Relaxed structures from a DFT study of these cases:
- bulk tetragonal (P4mm) KNbO3; stress-free
- bulk fcc Al; stress-free
- a shorted capacitor of tetragonal (P4mm) KNbO3 (001) between Al(001) electrodes; 17 cation planes thick, ending in NbO2, fcc Al strained to fit the film, abrupt single-domain model

They can include metastable forms, forms that only their symmetry keeps from distorting, and reference structures, such as a clean host or a free molecule. Many lattices were held, and may come from another functional. Learned potentials proposed many of the starting structures, and made any amorphous part.

A periodic stack of film and electrode (10 Al, 8 K, 9 Nb and 26 O atoms), relaxed in r2SCAN+rVV10 with its third lattice vector free:
53
Lattice="3.9696 0 0 0 3.9696 0 0 0 44.7713" pbc="T T T"
O 1.985 0 1.859
O 0 1.985 1.859
Nb 1.985 1.985 2.067
O 1.985 1.985 3.908
K 0 0 4.037
O 1.985 0 5.963
O 0 1.985 5.963
Nb 1.985 1.985 6.141
O 1.985 1.985 7.993
K 0 0 8.102
O 1.985 0 10.04
O 0 1.985 10.04
Nb 1.985 1.985 10.204
O 1.985 1.985 12.064
K 0 0 12.164
O 1.985 0 14.103
O 0 1.985 14.103
Nb 1.985 1.985 14.258
O 1.985 1.985 16.124
K 0 0 16.219
O 1.985 0 18.16
O 0 1.985 18.16
Nb 1.985 1.985 18.303
O 1.985 1.985 20.179
K 0 0 20.263
O 1.985 0 22.211
O 0 1.985 22.211
Nb 1.985 1.985 22.336
O 1.985 1.985 24.227
K 0 0 24.298
O 1.985 0 26.269
O 0 1.985 26.269
Nb 1.985 1.985 26.343
K 0 0 28.296
O 1.985 1.985 28.274
O 1.985 0 30.348
O 0 1.985 30.348
Nb 1.985 1.985 30.324
Al 1.985 0 32.348
Al 0 1.985 32.348
Al 0 0 34.37
Al 1.985 1.985 34.478
Al 1.985 0 36.446
Al 0 1.985 36.446
Al 1.985 1.985 38.404
Al 0 0 38.481
Al 1.985 0 40.457
Al 0 1.985 40.457
O 1.985 0 42.434
O 0 1.985 42.434
Nb 1.985 1.985 42.71
O 1.985 1.985 44.555
K 0 0 44.756
